Relaxed structures: Fm-3m CaO(100) on Pnma Ba3GeO(010)

5 cells of CaO(100) on 1 of Ba3GeO(010), with [031] along [001]; the film is strained by +0.1% and −0.9% in the plane and +0.5% along its normal. The learned potential PET-MAD placed the film on the substrate, for up to three pairs of terminations. DFT then relaxed up to 6 Å on each side of the interface, with the rest of the substrate held and the rest of the film rigid, and the same atoms of each slab alone.

The interface (30 Ba, 40 Ca, 10 Ge and 50 O atoms), relaxed in r2SCAN+rVV10:
130
Lattice="7.5074 0 0 0 7.5859 0 0 0 60.48" pbc="T T F"
Ba 5.199 1.669 7.622
O 4.145 3.684 7.56
Ba 5.694 5.381 7.729
Ba 2.91 3.92 9.7
Ba 0.664 0.147 9.88
Ge 7.208 3.423 9.858
Ge 3.862 7.307 9.956
Ba 5.333 1.646 12.112
Ba 5.843 5.399 12.087
O 0.057 7.572 12.442
O 3.684 3.782 12.537
Ba 1.61 2.164 12.932
Ba 2.143 5.957 12.932
Ge 3.682 0.236 15.205
Ba 4.296 3.687 15.205
Ge 0.071 4.029 15.205
Ba 6.965 7.48 15.205
Ba 1.61 2.164 17.478
Ba 2.143 5.957 17.478
O 0 0 17.88
O 3.754 3.793 17.88
Ba 5.364 1.629 18.283
Ba 5.897 5.422 18.283
Ba 0.542 0.106 20.555
Ge 7.436 3.557 20.555
Ba 3.212 3.899 20.555
Ge 3.825 7.35 20.555
Ba 5.364 1.629 22.828
Ba 5.897 5.422 22.828
O 0 0 23.231
O 3.754 3.793 23.231
Ba 1.61 2.164 23.633
Ba 2.143 5.957 23.633
Ge 3.682 0.236 25.906
Ba 4.296 3.687 25.906
Ge 0.071 4.029 25.906
Ba 6.965 7.48 25.906
Ba 1.61 2.164 28.178
Ba 2.143 5.957 28.178
O 3.704 3.805 28.582
O 0.047 0.009 28.67
Ba 5.337 1.69 28.973
Ba 5.825 5.439 29.005
Ge 3.812 7.348 31.125
Ba 0.641 0.149 31.204
Ge 7.257 3.471 31.248
Ba 2.956 3.977 31.455
Ba 5.852 5.427 33.327
Ba 5.192 1.681 33.369
O 4.163 3.804 33.702
Ca 3.986 4.042 35.977
Ca 2.535 1.011 36.134
O 4.842 1.729 36.115
O 6.342 4.859 36.079
O 0.284 0.262 36.172
Ca 7.127 2.572 36.181
Ca 1.111 5.576 36.154
O 3.324 6.359 36.247
O 1.79 3.288 36.279
Ca 5.553 7.09 36.321
O 2.567 1.021 38.528
Ca 4.802 1.811 38.529
O 7.06 2.546 38.526
Ca 6.31 4.802 38.529
O 1.051 5.584 38.529
Ca 0.327 0.271 38.551
Ca 1.834 3.307 38.55
O 4.083 4.053 38.554
Ca 3.309 6.315 38.552
O 5.575 7.094 38.571
O 0.313 0.267 40.936
Ca 2.566 1.025 40.936
O 4.818 1.784 40.936
Ca 7.07 2.542 40.936
O 1.815 3.301 40.936
Ca 4.067 4.06 40.936
O 6.319 4.818 40.936
Ca 1.064 5.577 40.936
O 3.316 6.336 40.936
Ca 5.569 7.094 40.936
Ca 0.313 0.267 43.344
O 2.566 1.025 43.344
Ca 4.818 1.784 43.344
O 7.07 2.542 43.344
Ca 1.815 3.301 43.344
O 4.067 4.06 43.344
Ca 6.319 4.818 43.344
O 1.064 5.577 43.344
Ca 3.316 6.336 43.344
O 5.569 7.094 43.344
O 0.313 0.267 45.751
Ca 2.566 1.025 45.751
O 4.818 1.784 45.751
Ca 7.07 2.542 45.751
O 1.815 3.301 45.751
Ca 4.067 4.06 45.751
O 6.319 4.818 45.751
Ca 1.064 5.577 45.751
O 3.316 6.336 45.751
Ca 5.569 7.094 45.751
Ca 0.313 0.267 48.159
O 2.566 1.025 48.159
Ca 4.818 1.784 48.159
O 7.07 2.542 48.159
Ca 1.815 3.301 48.159
O 4.067 4.06 48.159
Ca 6.319 4.818 48.159
O 1.064 5.577 48.159
Ca 3.316 6.336 48.159
O 5.569 7.094 48.159
O 0.313 0.267 50.544
O 4.817 1.784 50.544
O 1.814 3.301 50.544
O 6.319 4.819 50.544
O 3.316 6.336 50.544
Ca 2.567 1.026 50.554
Ca 7.071 2.543 50.554
Ca 4.068 4.06 50.554
Ca 1.065 5.578 50.554
Ca 5.57 7.095 50.554
Ca 0.315 0.27 52.926
O 2.565 1.028 52.895
Ca 4.819 1.787 52.926
O 7.07 2.545 52.895
Ca 1.816 3.304 52.926
O 4.067 4.062 52.895
Ca 6.321 4.821 52.926
O 1.064 5.58 52.895
Ca 3.318 6.338 52.926
O 5.568 7.097 52.895

The strained slab of Fm-3m CaO(100) alone (40 Ca and 40 O atoms), relaxed in r2SCAN+rVV10:
80
Lattice="7.5074 0 0 0 7.5859 0 0 0 30.24" pbc="T T F"
O 0.334 0.285 6.773
Ca 2.586 1.044 6.752
O 4.839 1.802 6.773
Ca 7.091 2.561 6.752
O 1.836 3.319 6.773
Ca 4.088 4.078 6.752
O 6.34 4.836 6.773
Ca 1.085 5.595 6.752
O 3.337 6.354 6.773
Ca 5.59 7.113 6.752
Ca 0.334 0.285 9.118
O 2.586 1.044 9.108
Ca 4.839 1.802 9.118
O 7.091 2.561 9.108
Ca 1.836 3.32 9.118
O 4.088 4.078 9.108
Ca 6.34 4.837 9.118
O 1.085 5.595 9.108
Ca 3.337 6.354 9.118
O 5.59 7.112 9.108
O 0.334 0.285 11.51
Ca 2.587 1.044 11.51
O 4.839 1.802 11.51
Ca 7.091 2.561 11.51
O 1.836 3.32 11.51
Ca 4.088 4.078 11.51
O 6.34 4.837 11.51
Ca 1.085 5.595 11.51
O 3.337 6.354 11.51
Ca 5.59 7.113 11.51
Ca 0.334 0.285 13.917
O 2.587 1.044 13.917
Ca 4.839 1.802 13.917
O 7.091 2.561 13.917
Ca 1.836 3.32 13.917
O 4.088 4.078 13.917
Ca 6.34 4.837 13.917
O 1.085 5.595 13.917
Ca 3.337 6.354 13.917
O 5.59 7.113 13.917
O 0.334 0.285 16.325
Ca 2.587 1.044 16.325
O 4.839 1.802 16.325
Ca 7.091 2.561 16.325
O 1.836 3.32 16.325
Ca 4.088 4.078 16.325
O 6.34 4.837 16.325
Ca 1.085 5.595 16.325
O 3.337 6.354 16.325
Ca 5.59 7.113 16.325
Ca 0.334 0.285 18.732
O 2.587 1.044 18.732
Ca 4.839 1.802 18.732
O 7.091 2.561 18.732
Ca 1.836 3.32 18.732
O 4.088 4.078 18.732
Ca 6.34 4.837 18.732
O 1.085 5.595 18.732
Ca 3.337 6.354 18.732
O 5.59 7.113 18.732
O 0.334 0.285 21.117
Ca 2.588 1.044 21.127
O 4.838 1.803 21.117
Ca 7.092 2.562 21.127
O 1.835 3.32 21.117
Ca 4.089 4.079 21.127
O 6.34 4.837 21.117
Ca 1.086 5.596 21.127
O 3.337 6.354 21.117
Ca 5.591 7.113 21.127
Ca 0.336 0.288 23.499
O 2.586 1.046 23.468
Ca 4.84 1.805 23.499
O 7.091 2.564 23.468
Ca 1.837 3.322 23.499
O 4.088 4.081 23.468
Ca 6.342 4.84 23.499
O 1.085 5.598 23.468
Ca 3.339 6.357 23.499
O 5.589 7.115 23.468
